Relaxed surfaces of ReO2 (Pbcn)

Miller indices refer to the conventional cell with roughly a = 4.8 Å, b = 5.6 Å, c = 4.6 Å. A slab's termination, or an adsorbate's site, needn't be the most stable one. Unless it was free, the lattice is the bulk crystal's, which may come from another functional.

A (110) slab (24 O and 12 Re atoms), relaxed in r2SCAN:
36
Lattice="4.5643 0 0 0 7.441 0 0 0 24.7934" pbc="T T F"
O 1.922 3.001 7.287
O 0.359 6.72 7.287
O 4.131 1.737 8.256
O 2.716 5.458 8.256
Re 3.368 3.583 8.396
Re 3.479 7.303 8.396
O 1.865 0.841 9.118
Re 1.149 2.687 9.074
O 0.416 4.562 9.119
Re 1.134 6.407 9.074
O 2.687 3.372 10.195
O 4.16 7.092 10.194
O 0.404 2.344 10.927
O 1.879 6.065 10.927
O 2.696 1.139 11.962
Re 3.432 3.011 12.016
O 4.151 4.859 11.962
Re 3.414 6.732 12.016
O 0.414 0.242 12.832
Re 1.132 2.09 12.777
O 1.868 3.962 12.831
Re 1.15 5.811 12.777
O 4.161 2.757 13.866
O 2.686 6.478 13.866
O 1.878 1.73 14.599
O 0.405 5.45 14.598
O 4.148 0.54 15.676
Re 3.416 2.414 15.72
O 2.699 4.26 15.675
Re 3.431 6.135 15.719
Re 1.196 1.518 16.397
Re 1.086 5.239 16.398
O 0.434 3.364 16.537
O 1.849 7.085 16.537
O 2.641 2.101 17.506
O 4.205 5.821 17.506

A (001) slab (24 O and 12 Re atoms), relaxed in r2SCAN:
36
Lattice="4.8303 0 0 0 5.6601 0 0 0 27.3847" pbc="T T F"
O 1.129 2.019 7.295
O 1.292 4.849 7.295
Re 0.168 0.538 8.043
Re 2.253 3.369 8.043
O 3.59 1.95 8.605
O 3.66 4.78 8.605
O 1.296 0.75 9.578
O 1.124 3.58 9.578
Re 2.444 2.2 10.266
Re 4.807 5.029 10.267
O 3.593 0.78 10.985
O 3.658 3.609 10.986
O 1.186 2.028 11.822
O 1.235 4.858 11.822
Re 0.007 0.603 12.558
Re 2.414 3.433 12.558
O 3.677 2.047 13.278
O 3.574 4.877 13.278
O 1.262 0.783 14.107
O 1.159 3.613 14.107
Re 2.422 2.227 14.827
Re 4.829 5.057 14.826
O 3.601 0.802 15.563
O 3.65 3.632 15.563
O 1.178 2.05 16.399
O 1.243 4.881 16.399
Re 0.029 0.631 17.118
Re 2.392 3.461 17.118
O 3.711 2.081 17.806
O 3.539 4.911 17.807
O 1.175 0.88 18.78
O 1.245 3.71 18.78
Re 2.583 2.292 19.341
Re 4.668 5.122 19.342
O 3.544 0.811 20.089
O 3.707 3.641 20.089

A (023) slab (64 O and 32 Re atoms), relaxed in r2SCAN:
96
Lattice="4.8303 0 0 0 19.2786 0 0 0 25.2217" pbc="T T F"
O 1.228 8.042 7.334
O 1.198 17.681 7.334
O 3.638 8.608 7.449
O 3.619 18.247 7.449
O 1.031 1.536 7.479
O 1.395 11.175 7.48
Re 2.101 0.014 7.758
Re 0.325 9.654 7.758
O 3.479 6.017 8.335
O 3.777 15.657 8.335
O 3.523 1.358 8.606
O 1.266 4.246 8.649
Re 2.51 7.548 8.58
O 3.734 10.997 8.606
O 1.16 13.885 8.649
Re 4.746 17.187 8.58
Re 0.138 2.741 8.751
Re 2.288 12.38 8.751
O 3.659 3.763 9.879
Re 2.333 5.326 9.853
O 1.078 6.928 9.916
O 3.597 13.403 9.879
Re 0.092 14.965 9.853
O 1.348 16.568 9.917
Re 2.44 0.334 9.99
O 1.31 1.939 10.027
O 3.401 8.478 9.989
Re 4.816 9.974 9.99
O 1.116 11.578 10.027
O 3.855 18.117 9.989
Re 4.817 2.852 11.24
O 1.164 4.425 11.244
O 3.639 6.199 11.198
Re 2.439 12.491 11.24
O 1.262 14.064 11.244
O 3.617 15.838 11.198
O 3.594 1.296 11.271
Re 4.801 7.784 11.323
O 3.663 10.936 11.271
Re 2.455 17.424 11.323
O 1.237 9.387 11.393
O 1.189 19.027 11.393
O 3.636 3.737 12.513
Re 2.414 5.31 12.501
O 3.62 13.376 12.513
Re 0.012 14.95 12.501
O 1.259 6.923 12.559
O 1.167 16.563 12.559
Re 4.829 0.669 12.721
O 1.221 2.243 12.709
O 3.582 8.696 12.662
Re 2.427 10.309 12.721
O 1.205 11.882 12.709
O 3.674 18.335 12.663
O 3.604 6.232 13.829
O 3.652 15.871 13.829
Re 0.04 7.835 13.899
Re 2.386 17.474 13.899
O 3.579 1.555 13.978
Re 2.402 3.128 13.982
O 1.178 4.684 13.951
O 1.202 9.42 14.024
O 3.677 11.194 13.978
Re 0.024 12.767 13.982
O 1.248 14.323 13.951
O 1.224 19.06 14.024
O 3.725 4.041 15.194
Re 0.025 5.646 15.232
O 1.44 7.141 15.233
O 3.531 13.68 15.194
Re 2.401 15.285 15.232
O 0.986 16.781 15.233
O 1.244 2.217 15.342
O 3.763 8.691 15.305
O 1.182 11.856 15.342
O 3.493 18.33 15.305
Re 4.749 0.654 15.369
Re 2.508 10.293 15.369
Re 2.553 3.239 16.471
Re 4.703 12.878 16.47
O 3.681 1.734 16.572
O 1.107 4.622 16.616
Re 2.331 8.071 16.641
O 3.575 11.373 16.572
O 1.319 14.261 16.616
Re 0.095 17.711 16.641
O 1.362 9.602 16.887
O 1.064 19.241 16.887
Re 4.516 5.965 17.464
Re 2.74 15.605 17.464
O 3.446 4.444 17.742
O 3.81 14.083 17.742
O 1.204 7.011 17.773
O 1.223 16.651 17.773
O 3.613 7.578 17.888
O 3.644 17.217 17.888

A (100) slab (24 O and 12 Re atoms), relaxed in r2SCAN:
36
Lattice="4.5643 0 0 0 5.6601 0 0 0 28.9296" pbc="T T F"
O 3.477 1.238 6.792
O 1.195 4.42 6.792
Re 3.496 0.673 8.37
Re 1.214 4.986 8.37
O 2.795 2.063 9.569
O 0.513 3.597 9.569
O 0.499 0.815 9.656
O 2.781 4.845 9.656
Re 1.225 2.214 10.842
Re 3.507 3.446 10.843
O 1.952 0.783 12.006
O 4.234 4.877 12.006
O 4.231 2.039 12.088
O 1.949 3.62 12.088
Re 3.508 0.605 13.257
Re 1.226 5.055 13.257
O 2.781 2.04 14.423
O 0.498 3.62 14.423
O 0.499 0.79 14.506
O 2.781 4.87 14.506
Re 1.226 2.225 15.672
Re 3.508 3.436 15.672
O 1.949 0.791 16.842
O 4.231 4.87 16.842
O 4.234 2.047 16.923
O 1.952 3.613 16.923
Re 3.507 0.617 18.087
Re 1.225 5.044 18.087
O 2.781 2.015 19.274
O 0.499 3.645 19.274
O 0.513 0.767 19.361
O 2.795 4.893 19.361
Re 1.213 2.157 20.56
Re 3.496 3.504 20.559
O 1.194 1.592 22.138
O 3.477 4.07 22.137
